Relaxed surfaces of YPt5As (P4/mmm)

Miller indices refer to the conventional cell with roughly a = 4.1 Å, c = 7.2 Å. A slab's termination, or an adsorbate's site, needn't be the most stable one. Unless it was free, the lattice is the bulk crystal's, which may come from another functional.

A (001) slab (4 As, 20 Pt and 4 Y atoms), relaxed in r2SCAN:
28
Lattice="5.7649 0 0 0 5.7649 0 0 0 29.632" pbc="T T F"
As 2.882 0 7.913
Pt 1.385 1.498 9.137
Pt 4.38 1.498 9.137
Pt 1.385 4.267 9.137
Pt 4.38 4.267 9.137
Y 0 0 11.173
Pt 0 2.882 11.215
Y 2.882 2.882 11.173
Pt 2.882 0 11.254
Pt 1.446 1.436 13.308
Pt 4.319 1.436 13.308
Pt 1.446 4.328 13.308
Pt 4.319 4.328 13.308
As 2.882 0 14.848
As 0 2.882 14.784
Pt 1.436 1.446 16.324
Pt 4.328 1.446 16.324
Pt 1.436 4.319 16.324
Pt 4.328 4.319 16.324
Pt 2.882 0 18.417
Pt 0 2.882 18.378
Y 0 0 18.459
Y 2.882 2.882 18.459
Pt 1.498 1.385 20.495
Pt 4.267 1.385 20.495
Pt 1.498 4.38 20.495
Pt 4.267 4.38 20.495
As 0 2.882 21.719

A (001) slab with CO added as an adsorbate (4 As, 1 C, 1 O, 20 Pt and 4 Y atoms), relaxed in r2SCAN with the first 23 atoms held:
30
Lattice="5.7649 0 0 0 5.7649 0 0 0 29.632" pbc="T T F"
As 2.882 0 6.663
Pt 1.385 1.498 7.887
Pt 4.38 1.498 7.887
Pt 1.385 4.267 7.887
Pt 4.38 4.267 7.887
Y 0 0 9.923
Y 2.882 2.882 9.923
Pt 2.882 0 10.004
Pt 0 2.882 9.965
Pt 1.446 1.436 12.058
Pt 4.319 1.436 12.058
Pt 1.446 4.328 12.058
Pt 4.319 4.328 12.058
As 0 2.882 13.534
As 2.882 0 13.598
Pt 1.436 1.446 15.074
Pt 4.328 1.446 15.074
Pt 1.436 4.319 15.074
Pt 4.328 4.319 15.074
Pt 0 2.882 17.128
Y 0 0 17.209
Pt 2.882 0 17.167
Y 2.882 2.882 17.209
Pt 1.472 1.367 19.222
Pt 4.293 1.368 19.222
Pt 1.45 4.28 19.342
Pt 4.316 4.28 19.341
As 0.001 2.708 20.643
C 2.884 4.754 20.695
O 2.884 5.029 21.828

A (001) slab with CO added as an adsorbate (4 As, 1 C, 1 O, 20 Pt and 4 Y atoms), relaxed in r2SCAN with the first 23 atoms held:
30
Lattice="5.7649 0 0 0 5.7649 0 0 0 29.632" pbc="T T F"
As 2.882 0 6.663
Pt 1.385 1.498 7.887
Pt 4.38 1.498 7.887
Pt 1.385 4.267 7.887
Pt 4.38 4.267 7.887
Y 0 0 9.923
Y 2.882 2.882 9.923
Pt 2.882 0 10.004
Pt 0 2.882 9.965
Pt 1.446 1.436 12.058
Pt 4.319 1.436 12.058
Pt 1.446 4.328 12.058
Pt 4.319 4.328 12.058
As 0 2.882 13.534
As 2.882 0 13.598
Pt 1.436 1.446 15.074
Pt 4.328 1.446 15.074
Pt 1.436 4.319 15.074
Pt 4.328 4.319 15.074
Pt 0 2.882 17.128
Y 0 0 17.209
Pt 2.882 0 17.167
Y 2.882 2.882 17.209
Pt 1.447 1.435 19.227
Pt 4.251 1.345 19.321
Pt 4.365 4.282 19.294
Pt 1.537 4.396 19.321
C 3.171 5.476 20.462
As 0.056 2.827 20.619
O 3.031 5.616 21.625
